Relaxed structures from a DFT study of the aqueous equilibrium [In(C3H4N2)(H2O)5]³⁺ ⇌ [In(C3H4N2)(OH)(H2O)4]²⁺ + H⁺; ligand, in any protonation state: imidazole

They can include metastable forms and fragments. Learned potentials proposed many of the starting structures.

A dissolved species (3 C, 13 H, 1 In, 2 N and 5 O atoms, charge +2, singlet), relaxed in B3LYP-D4 in a continuum of water:
24
pbc="F F F"
In -0.563 0.025 -0.355
C 2.909 0.393 2.123
C 2.087 0.849 1.114
N 1.05 -0.058 1.008
C 1.291 -1.011 1.949
N 2.399 -0.779 2.642
H 3.829 0.839 2.501
H 2.151 1.729 0.476
H 0.627 -1.863 2.098
O -0.919 2.217 -0.098
O 0.703 0.424 -2.17
O -2.211 0.192 -1.836
O -2.187 -0.299 1.143
O -0.665 -2.179 -0.715
H -0.151 2.72 0.224
H -1.231 2.683 -0.893
H 0.6 -0.223 -2.89
H 1.658 0.462 -1.981
H -3.002 -0.333 -1.616
H -1.977 -0.042 -2.751
H -2.726 -1.098 1.004
H -2.816 0.437 1.237
H -1.043 -2.441 -1.573
H 0.187 -2.643 -0.642

A dissolved species (3 C, 13 H, 1 In, 2 N and 5 O atoms, charge +2, singlet), relaxed in B3LYP-D4 in a continuum of water:
24
pbc="F F F"
In 0.555 -0.6 0.792
C -2.19 1.776 -1.598
C -1.801 1.171 -0.433
N -0.596 0.527 -0.66
C -0.263 0.736 -1.934
N -1.208 1.485 -2.521
H -3.06 2.376 -1.848
H -2.289 1.153 0.537
H 0.628 0.364 -2.434
O 1.465 -1.729 2.239
O 2.443 0.456 0.049
O -1.408 -1.543 1.46
O 1.005 -2.129 -0.846
O 0.193 1.143 2.223
H -1.192 1.788 -3.495
H 2.403 -1.489 2.29
H 3.131 -0.155 -0.27
H 2.874 1.002 0.729
H -2.042 -1.775 0.761
H -1.296 -2.346 1.996
H 0.275 -2.32 -1.461
H 1.285 -2.991 -0.493
H 0.703 1.071 3.048
H 0.386 2.029 1.87

A dissolved species with 12 outer waters (3 C, 37 H, 1 In, 2 N and 17 O atoms, charge +2, singlet), relaxed in B3LYP-D4 in a continuum of water:
60
pbc="F F F"
In -0.363 -0.299 0.013
C -2.469 2.272 -2.832
C -2.373 1.591 -1.646
N -1.153 0.943 -1.615
C -0.527 1.227 -2.757
N -1.297 2.026 -3.512
H -3.255 2.899 -3.243
H -3.08 1.521 -0.825
H 0.459 0.872 -3.048
O 0.419 -1.673 1.419
O 1.647 0.607 -0.349
O -2.426 -1.03 0.394
O 0.036 -1.856 -1.622
O -0.78 1.362 1.428
H -1.043 2.395 -4.449
H 1.372 -1.52 1.504
H 2.178 0.066 -0.987
H 2.161 0.712 0.499
H -2.583 -1.96 0.083
H -2.689 -0.999 1.359
H -0.748 -1.949 -2.236
H 0.113 -2.734 -1.173
H -0.302 1.273 2.293
H -0.5 2.245 1.047
O -0.541 -1.452 3.836
H -0.294 -2.209 4.387
H -0.159 -1.622 2.915
O -2.667 -3.544 -0.568
H -1.786 -3.887 -0.28
H -3.331 -4.162 -0.227
O 0.038 3.649 0.358
H -0.411 4.434 0.705
H 0.983 3.738 0.649
O -3.055 -0.878 2.981
H -3.709 -1.534 3.266
H -2.205 -1.148 3.411
O 5.106 -0.108 2.821
H 4.984 -0.986 3.218
H 5.585 0.398 3.496
O -0.065 -3.933 0.136
H 0.529 -4.674 0.322
H 0.182 -3.185 0.757
O 2.624 3.721 1.222
H 3.259 3.866 0.504
H 2.775 2.788 1.515
O 0.611 0.977 3.72
H 0.231 0.098 3.975
H 0.491 1.565 4.481
O -2.242 -2.217 -2.957
H -2.215 -2.784 -3.742
H -2.564 -2.796 -2.228
O 2.585 -0.974 -2.324
H 1.719 -1.431 -2.239
H 3.252 -1.652 -2.138
O -0.661 3.064 -6.062
H -0.328 2.401 -6.688
H 0.035 3.739 -6.031
O 2.773 1.096 2.011
H 2.081 0.998 2.705
H 3.59 0.657 2.346

A dissolved species with 12 outer waters (3 C, 39 H, 1 In, 2 N and 18 O atoms, charge +2, singlet), relaxed in B3LYP-D4 in a continuum of water:
63
pbc="F F F"
In 0.222 -0.669 -0.28
C 4.01 -1.189 -2.328
C 2.641 -1.136 -2.305
N 2.243 -0.877 -1.006
C 3.347 -0.776 -0.264
N 4.427 -0.96 -1.035
H 4.711 -1.367 -3.139
H 1.924 -1.262 -3.11
H 3.377 -0.573 0.802
O -1.72 -0.643 0.454
O -0.509 -0.369 -2.522
O 0.254 1.61 -0.63
O -0.338 -2.76 -1.303
O 0.712 -2.308 1.398
O 1.094 0.339 1.665
H -1.977 -1.552 0.668
H -1.358 -0.856 -2.648
H 0.275 -2.045 2.234
H 1.177 1.312 1.784
H -0.103 1.919 -1.499
H -1.25 -2.697 -1.652
H 5.412 -0.935 -0.703
H -0.328 -3.548 -0.715
H 0.629 0.008 2.468
H -0.7 0.554 -2.796
H -0.307 2.076 0.051
H 0.409 -3.225 1.21
O -3.801 0.301 -0.845
H -4.452 0.369 -0.118
H -2.977 -0.026 -0.375
O -1.207 2.923 1.224
H -0.381 3.166 1.693
H -1.64 2.231 1.782
O 1.447 3.08 2.081
H 2.05 3.164 1.303
H 1.969 3.323 2.861
O 7.116 -0.917 -0.19
H 7.407 -0.057 0.153
H 7.306 -1.542 0.528
O -2.955 2.922 -1.122
H -3.31 2.003 -1.026
H -2.39 3.048 -0.335
O -5.133 0.718 1.679
H -5.704 0.033 2.061
H -5.659 1.532 1.734
O -2.811 -1.854 -2.43
H -3.303 -2.135 -3.216
H -3.389 -1.213 -1.961
O -2.383 0.804 2.529
H -3.359 0.839 2.462
H -2.12 0.248 1.735
O -1.042 2.3 -2.909
H -0.737 3.027 -3.472
H -1.801 2.644 -2.361
O -0.15 -4.788 0.551
H 0.483 -5.515 0.436
H -0.949 -5.194 0.925
O 2.759 2.768 -0.295
H 2.851 3.509 -0.912
H 1.912 2.33 -0.544
O -0.436 -0.892 3.583
H -0.241 -0.88 4.532
H -1.242 -0.341 3.459
